Relaxed point defects in NaCa12Sn4BiTe18 (P4/mmm)

Each is one defect in a periodic cell, named by the atoms that it adds and removes. Nearby atoms may have rearranged, and its site needn't be the most stable one. Unless it was free, the lattice is the bulk crystal's, which may come from another functional.

One Ca vacancy (Bi2Ca23Na2Sn8Te36), relaxed in r2SCAN:
71
Lattice="0 0 12.7183 13.5965 0 0 13.5965 13.5965 12.7183" pbc="T T T"
Na 0.004 0 0.014
Ca 4.532 0 0.012
Ca 9.082 0 0.006
Te 0.015 0 3.18
Te 4.512 0 3.18
Te 9.084 0 3.18
Ca 6.805 2.232 3.18
Ca 11.404 2.222 3.18
Ca 15.777 2.257 3.18
Na 0.004 0 6.345
Ca 4.532 0 6.347
Sn 9.079 4.478 6.336
Ca 13.606 4.528 6.302
Sn 18.013 4.609 6.311
Ca 9.082 0 6.353
Te 6.822 2.268 6.366
Te 2.361 2.356 6.366
Te 11.246 2.35 6.376
Te 11.32 6.798 6.368
Te 15.895 6.798 6.39
Te 20.381 6.798 6.362
Te 0.015 0 9.539
Te 4.529 0 9.539
Te 9.087 0 9.539
Ca 6.811 2.219 9.539
Ca 11.401 2.21 9.539
Ca 15.808 2.218 9.539
Te 4.571 4.546 9.539
Te 13.601 4.516 9.539
Te 9.047 4.558 9.539
Ca 11.4 6.798 9.539
Ca 15.825 6.798 9.539
Bi 20.389 6.798 9.539
Te 9.047 9.038 9.539
Te 13.601 9.08 9.539
Te 18.168 9.05 9.539
Te 6.822 2.268 12.711
Te 2.361 2.356 12.712
Te 11.246 2.35 12.701
Sn 9.079 4.478 12.741
Te 11.32 6.798 12.709
Te 15.895 6.798 12.687
Te 20.381 6.798 12.716
Sn 22.675 9.118 12.741
Te 11.246 11.246 12.701
Te 15.957 11.24 12.712
Te 20.418 11.329 12.711
Ca 13.606 4.528 12.776
Sn 18.013 4.609 12.766
Sn 18.013 8.988 12.766
Ca 13.606 9.068 12.776
Te 4.591 4.532 15.898
Te 13.564 4.475 15.898
Te 9.058 4.565 15.898
Ca 11.475 6.798 15.898
Bi 20.297 6.798 15.898
Te 9.058 9.032 15.898
Te 13.564 9.121 15.898
Te 18.187 9.065 15.898
Ca 15.777 11.34 15.898
Ca 11.404 11.375 15.898
Ca 20.402 11.364 15.898
Sn 18.013 8.988 19.029
Ca 13.606 9.068 19.02
Sn 22.675 9.118 19.055
Te 11.246 11.246 19.095
Te 15.957 11.24 19.084
Te 20.418 11.329 19.085
Ca 11.401 11.387 22.257
Ca 15.808 11.379 22.257
Ca 20.408 11.378 22.257
